Relaxed structures from a DFT study of (1,5-cyclooctadiene)(ethylcyclopentadienyl)iridium adsorbed on α-cristobalite SiO2(101) with 4.9 single silanols per nm²

They can include metastable forms and reference structures, such as a clean host or a free molecule. Learned potentials proposed many of the starting structures, and made any amorphous part.

A slab (C15H37IrO64Si32), relaxed in r2SCAN+rVV10 with the first 40 atoms held:
149
Lattice="12.8567 0 0 -2.0524 12.6918 0 0 0 32" pbc="T T F"
H 7.08 2.814 5
H 3.353 5.987 5
H -0.375 9.16 5
H 8.755 12.333 5
H 1.73 0.184 5.474
H 10.859 3.357 5.474
H 7.132 6.53 5.474
H 3.405 9.703 5.474
O 5.86 1.102 6.332
O 2.133 4.275 6.332
O 11.262 7.448 6.332
O 7.535 10.621 6.332
Si 6.589 2.542 6.355
Si 2.862 5.715 6.355
Si -0.866 8.888 6.355
Si 8.264 12.061 6.355
Si 2.254 0.294 6.843
O 9.267 0.518 6.773
Si 11.383 3.467 6.843
O 5.539 3.691 6.773
Si 7.656 6.64 6.843
O 1.812 6.864 6.773
Si 3.929 9.813 6.843
O 10.941 10.037 6.773
O 0 2.816 6.898
O 9.129 5.989 6.898
O 5.402 9.162 6.898
O 1.675 12.335 6.898
Si 5.232 0.017 7.345
O 2.383 1.84 7.29
Si 1.505 3.19 7.345
O 11.512 5.013 7.29
Si 10.634 6.363 7.345
O 7.785 8.186 7.29
Si 6.907 9.536 7.345
O 4.058 11.358 7.29
O 7.806 2.577 7.414
O 4.078 5.75 7.414
O 0.351 8.923 7.414
O 9.48 12.096 7.414
Si 5.374 4.894 7.846
Si 1.647 8.065 7.848
Si 9.105 1.72 7.854
O 10.409 2.672 7.864
O 6.681 5.843 7.867
O 2.955 9.014 7.865
Si 10.782 11.24 7.852
O -0.773 12.195 7.862
O 5.278 0.658 8.822
O 1.531 3.826 8.827
O 10.674 6.969 8.839
O 6.939 10.137 8.845
O 5.133 4.328 9.339
O 1.407 7.498 9.338
O 8.903 1.163 9.358
O 10.609 10.678 9.355
O 0.07 2.152 10.223
O 1.808 11.624 10.198
Si 4.613 0.363 10.255
Si 0.864 3.564 10.268
O 9.22 5.324 10.29
Si 10.03 6.727 10.297
O 5.508 8.467 10.285
Si 6.307 9.877 10.306
O 3.56 1.538 10.595
O -0.146 4.766 10.627
O 9.034 7.956 10.615
O 5.285 11.083 10.643
Si 9.376 1.355 10.896
Si 5.637 4.481 10.864
Si 1.935 7.671 10.856
Si 11.093 10.888 10.887
O 7.109 3.852 11.021
O 3.399 7.008 10.983
O 10.853 0.746 11.116
O -0.287 10.281 11.123
O 9.47 2.911 11.325
O 5.742 6.026 11.341
O 2.085 9.227 11.269
O -1.661 12.454 11.28
O 5.764 0.386 11.392
Si 12.395 1.128 11.367
O 2.029 3.538 11.392
Si 8.624 4.292 11.388
O 11.185 6.725 11.429
Si 4.913 7.417 11.364
O 7.462 9.881 11.438
Si 1.268 10.616 11.356
Si 3.339 2.661 11.738
O 8.345 0.541 11.84
O 4.614 3.657 11.817
Si -0.336 5.881 11.795
O 0.913 6.907 11.84
Si 8.817 9.06 11.783
O 10.048 10.11 11.833
Si 5.035 12.223 11.766
O -0.294 1.839 12.828
O 8.754 5.051 12.812
O 5.021 8.16 12.807
O 1.502 11.338 12.804
H 2.407 11.296 13.145
H 3.285 1.002 13.233
H 0.603 1.872 13.182
O 3.039 1.933 13.166
O -0.457 5.18 13.246
O 8.639 8.329 13.218
O 4.688 11.518 13.195
H 12.148 4.251 13.267
H 9.052 7.461 13.296
H 5.063 10.642 13.344
H 7.263 2.692 13.482
H 8.291 4.713 13.608
H 5.06 4.974 13.601
H 5.143 7.609 13.59
H 9.523 2.077 13.712
H 2.461 4.926 14.187
H 7.087 6.717 14.164
C 7.593 2.591 14.516
C 5.385 5.292 14.577
C 9.06 2.203 14.689
H 10.278 3.98 14.782
C 6.46 6.198 14.873
H 5.589 1.995 15.004
H 9.119 1.224 15.171
H 1.407 4.112 15.337
C 2.292 4.745 15.251
C 6.58 2.149 15.432
H 3.677 3.117 15.405
C 9.835 3.264 15.479
H 2.065 5.706 15.717
Ir 6.934 4.199 15.753
C 4.73 4.924 15.803
C 3.504 4.075 15.901
H 10.671 2.814 16.032
H 7.088 0.256 16.34
C 6.521 6.305 16.301
C 8.935 4.039 16.417
C 6.865 1.288 16.644
H 9.335 5.008 16.711
C 5.436 5.548 16.857
H 7.221 6.909 16.859
H 3.302 3.859 16.953
H 5.947 1.244 17.237
H 8.954 1.441 17.241
C 8.056 3.395 17.351
C 7.989 1.879 17.503
H 5.211 5.444 17.908
H 7.838 3.95 18.261
H 7.821 1.63 18.553

A slab (C15H37IrO64Si32), relaxed in r2SCAN+rVV10 with the first 40 atoms held:
149
Lattice="12.8567 0 0 -2.0524 12.6918 0 0 0 32" pbc="T T F"
H 7.08 2.814 5
H 3.353 5.987 5
H -0.375 9.16 5
H 8.755 12.333 5
H 1.73 0.184 5.474
H 10.859 3.357 5.474
H 7.132 6.53 5.474
H 3.405 9.703 5.474
O 5.86 1.102 6.332
O 2.133 4.275 6.332
O 11.262 7.448 6.332
O 7.535 10.621 6.332
Si 6.589 2.542 6.355
Si 2.862 5.715 6.355
Si -0.866 8.888 6.355
Si 8.264 12.061 6.355
Si 2.254 0.294 6.843
O 9.267 0.518 6.773
Si 11.383 3.467 6.843
O 5.539 3.691 6.773
Si 7.656 6.64 6.843
O 1.812 6.864 6.773
Si 3.929 9.813 6.843
O 10.941 10.037 6.773
O 0 2.816 6.898
O 9.129 5.989 6.898
O 5.402 9.162 6.898
O 1.675 12.335 6.898
Si 5.232 0.017 7.345
O 2.383 1.84 7.29
Si 1.505 3.19 7.345
O 11.512 5.013 7.29
Si 10.634 6.363 7.345
O 7.785 8.186 7.29
Si 6.907 9.536 7.345
O 4.058 11.358 7.29
O 7.806 2.577 7.414
O 4.078 5.75 7.414
O 0.351 8.923 7.414
O 9.48 12.096 7.414
Si 1.648 8.067 7.845
Si 9.105 1.717 7.854
O 10.407 2.674 7.864
Si 5.378 4.894 7.852
O 6.68 5.849 7.864
O 2.954 9.016 7.865
Si 10.782 11.238 7.851
O -0.774 12.196 7.862
O 5.266 0.658 8.824
O 1.529 3.827 8.828
O 10.647 7.006 8.823
O 6.931 10.146 8.839
O 1.411 7.491 9.331
O 10.608 10.66 9.347
O 8.915 1.138 9.352
O 5.193 4.328 9.356
O 0.055 2.165 10.227
O 9.175 5.348 10.224
O 1.781 11.666 10.236
Si 4.6 0.401 10.265
Si 0.85 3.575 10.265
Si 9.972 6.761 10.264
O 5.468 8.533 10.318
Si 6.291 9.927 10.302
O 3.569 1.601 10.595
O -0.166 4.779 10.608
O 8.966 7.97 10.618
O 5.287 11.155 10.614
Si 9.392 1.356 10.886
Si 5.648 4.535 10.895
Si 1.919 7.679 10.853
Si 11.089 10.882 10.878
O 3.384 7.028 11.017
O 10.861 0.742 11.136
O -0.295 10.272 11.129
O 9.505 2.927 11.24
O 7.122 3.937 11.166
O -1.649 12.451 11.24
O 5.743 6.095 11.309
O 2.071 9.238 11.253
O 5.754 0.432 11.399
Si 12.408 1.123 11.369
O 2.004 3.573 11.402
Si 8.679 4.305 11.368
O 11.133 6.754 11.389
Si 4.893 7.471 11.394
O 7.452 9.94 11.425
Si 1.255 10.626 11.371
Si 3.333 2.719 11.743
Si -0.396 5.91 11.745
O 4.591 3.735 11.828
O 0.873 6.906 11.809
Si 8.789 9.091 11.784
O 10.036 10.118 11.825
Si 5.03 12.27 11.759
O 8.339 0.592 11.851
O -0.225 1.799 12.835
O 8.923 4.984 12.828
O 5.034 8.19 12.842
O 1.496 11.308 12.835
H 0.675 1.748 13.184
O 3.027 1.985 13.166
H 9.832 4.988 13.159
O -0.728 5.22 13.183
O 8.649 8.403 13.239
H 2.404 11.264 13.165
O 4.679 11.543 13.175
H 3.366 1.09 13.285
H 8.572 7.445 13.295
H 5.087 10.684 13.341
H -0.267 4.407 13.413
H 3.426 6.009 13.438
H 6.512 5.822 13.514
H 4.86 7.675 13.652
H 5.806 3.255 13.899
H 2.573 8.175 14.012
H 1.19 7.148 14.308
C 3.108 6.166 14.469
H 7.366 2.894 14.595
C 6.524 5.806 14.591
C 2.204 7.371 14.658
C 6.35 3.225 14.846
H 3.271 4.043 14.763
H 6.88 7.957 15.125
H 5.658 1.233 15.321
C 2.98 4.969 15.255
C 6.441 4.616 15.387
C 6.703 6.941 15.44
C 5.7 2.219 15.787
Ir 4.69 6.051 15.883
H 4.683 2.529 16.039
H 1.015 5.428 16.009
C 2.187 7.857 16.112
H 2.095 8.945 16.134
H 1.525 3.784 16.306
C 1.877 4.819 16.297
H 1.307 7.474 16.636
H 6.262 2.116 16.717
C 6.512 5.021 16.745
C 6.64 6.455 16.785
C 3.444 7.443 16.866
H 4.03 8.271 17.26
H 6.462 4.371 17.605
C 3.507 6.218 17.614
C 2.382 5.208 17.69
H 6.747 7.052 17.679
H 2.778 4.318 18.186
H 1.565 5.578 18.326
H 4.137 6.233 18.504

A slab (C15H37IrO64Si32), relaxed in r2SCAN+rVV10 with the first 40 atoms held:
149
Lattice="12.8567 0 0 -2.0524 12.6918 0 0 0 32" pbc="T T F"
H 7.08 2.814 5
H 3.353 5.987 5
H -0.375 9.16 5
H 8.755 12.333 5
H 1.73 0.184 5.474
H 10.859 3.357 5.474
H 7.132 6.53 5.474
H 3.405 9.703 5.474
O 5.86 1.102 6.332
O 2.133 4.275 6.332
O 11.262 7.448 6.332
O 7.535 10.621 6.332
Si 6.589 2.542 6.355
Si 2.862 5.715 6.355
Si -0.866 8.888 6.355
Si 8.264 12.061 6.355
Si 2.254 0.294 6.843
O 9.267 0.518 6.773
Si 11.383 3.467 6.843
O 5.539 3.691 6.773
Si 7.656 6.64 6.843
O 1.812 6.864 6.773
Si 3.929 9.813 6.843
O 10.941 10.037 6.773
O 0 2.816 6.898
O 9.129 5.989 6.898
O 5.402 9.162 6.898
O 1.675 12.335 6.898
Si 5.232 0.017 7.345
O 2.383 1.84 7.29
Si 1.505 3.19 7.345
O 11.512 5.013 7.29
Si 10.634 6.363 7.345
O 7.785 8.186 7.29
Si 6.907 9.536 7.345
O 4.058 11.358 7.29
O 7.806 2.577 7.414
O 4.078 5.75 7.414
O 0.351 8.923 7.414
O 9.48 12.096 7.414
Si 9.11 1.72 7.846
Si 10.776 11.238 7.846
O 10.407 2.679 7.863
Si 5.378 4.894 7.856
O 6.681 5.847 7.864
Si 1.648 8.064 7.851
O 2.952 9.019 7.865
O -0.773 12.188 7.865
O 1.534 3.844 8.815
O 10.637 7.002 8.828
O 6.96 10.164 8.823
O 5.233 0.618 8.852
O 8.946 1.128 9.337
O 1.433 7.487 9.345
O 10.544 10.663 9.334
O 5.199 4.342 9.367
O 0.126 2.133 10.217
Si 4.63 0.389 10.334
Si 0.873 3.568 10.253
O 9.21 5.356 10.289
Si 9.997 6.773 10.29
O 5.483 8.518 10.253
Si 6.295 9.92 10.265
O 1.774 11.675 10.354
O -0.172 4.746 10.601
O 5.274 11.135 10.557
O 3.636 1.607 10.707
O 8.99 7.979 10.652
Si 11.08 10.849 10.847
Si 9.445 1.351 10.86
Si 5.686 4.548 10.901
Si 1.942 7.649 10.872
O 3.424 7.038 11.039
O -0.322 10.164 10.989
O 10.916 0.738 11.117
O 7.148 3.905 11.14
O 9.544 2.917 11.225
O -1.607 12.408 11.235
O 5.804 6.105 11.313
O 2.048 9.204 11.307
O 5.813 0.374 11.44
Si 12.469 1.094 11.357
O 2.041 3.605 11.366
Si 8.697 4.282 11.391
O 11.188 6.775 11.385
Si 4.946 7.472 11.373
O 7.443 9.937 11.399
Si 1.191 10.572 11.378
Si -0.378 5.877 11.746
Si 5.111 12.217 11.747
O 8.392 0.576 11.805
Si 3.362 2.781 11.793
O 0.92 6.841 11.833
Si 8.782 9.115 11.798
O 10.048 10.117 11.846
O 4.639 3.771 11.861
O -0.161 1.775 12.822
O 8.873 4.879 12.891
O 5.157 8.103 12.855
O 1.3 11.238 12.861
H 5.012 9.05 12.993
O 5.02 11.347 13.112
H 0.746 1.754 13.16
O 2.957 2.189 13.25
H 9.773 5.076 13.181
O -0.73 5.163 13.166
H -0.41 4.264 13.3
O 8.641 8.481 13.279
H 6.374 2.244 13.389
H 7.865 7.937 13.442
H 1.023 10.698 13.604
H 7.608 11.943 13.622
H 3.636 1.746 13.776
H 9.193 1.547 14.045
H 5.134 11.835 13.958
H 3 12.65 13.998
C 6.03 1.946 14.37
C 7.831 12.24 14.648
C 5.342 0.738 14.687
H 8.923 12.35 14.698
C 9.218 0.885 14.908
H 7.656 4.133 14.991
H 6.056 4.797 15.147
H 7.273 10.201 15.08
C 6.171 2.732 15.563
C 6.762 4.104 15.621
C 7.334 11.152 15.612
Ir 7.305 0.762 15.832
H 5.198 10.738 16.007
C 5.114 0.744 16.103
C 9.249 1.513 16.195
H 9.225 2.601 16.197
C 5.965 11.487 16.201
H 8.046 10.994 16.427
C 5.589 1.991 16.631
H 2.549 12.666 16.662
H 10.8 0.262 17.004
C 7.082 4.583 17.03
H 7.558 5.564 17.002
C 9.983 0.886 17.374
C 5.814 12.214 17.433
H 7.757 3.89 17.537
H 6.177 4.673 17.634
H 5.521 2.308 17.66
H 10.449 1.671 17.973
H 4.948 11.949 18.04
C 9.023 0.066 18.242
H 7.496 11.949 18.767
H 8.602 0.712 19.018

The free adsorbate (C15H21Ir), relaxed in r2SCAN+rVV10:
37
C15H21Ir
Ir -0.515 -0.338 -0.357
C -1.639 0.913 -1.83
C -1.736 1.605 -0.574
C -1.223 2.983 -0.301
C -0.822 3.219 1.15
C -2.404 0.738 0.325
C -2.716 -0.485 -0.364
C -2.287 -0.356 -1.724
H -1.18 1.318 -2.72
H -0.371 3.173 -0.96
H -1.993 3.708 -0.592
H -1.677 3.118 1.82
H -0.418 4.223 1.283
H -0.067 2.494 1.458
H -2.614 0.942 1.363
H -3.247 -1.325 0.056
H -2.428 -1.074 -2.514
C 1.415 -2.748 -0.344
C 1.869 -1.847 -1.498
C 1.333 -0.438 -1.353
C 1.472 0.344 -0.153
C 2.222 -0.174 1.071
C 1.26 -0.829 2.068
C 0.033 -1.39 1.378
C 0.091 -2.267 0.24
H 1.303 -3.775 -0.698
H 2.172 -2.785 0.444
H 2.964 -1.843 -1.596
H 1.479 -2.248 -2.437
H 1.315 0.117 -2.29
H 1.531 1.423 -0.294
H 2.746 0.655 1.552
H 2.999 -0.875 0.757
H 0.916 -0.073 2.78
H 1.764 -1.604 2.663
H -0.819 -1.522 2.044
H -0.728 -2.976 0.143
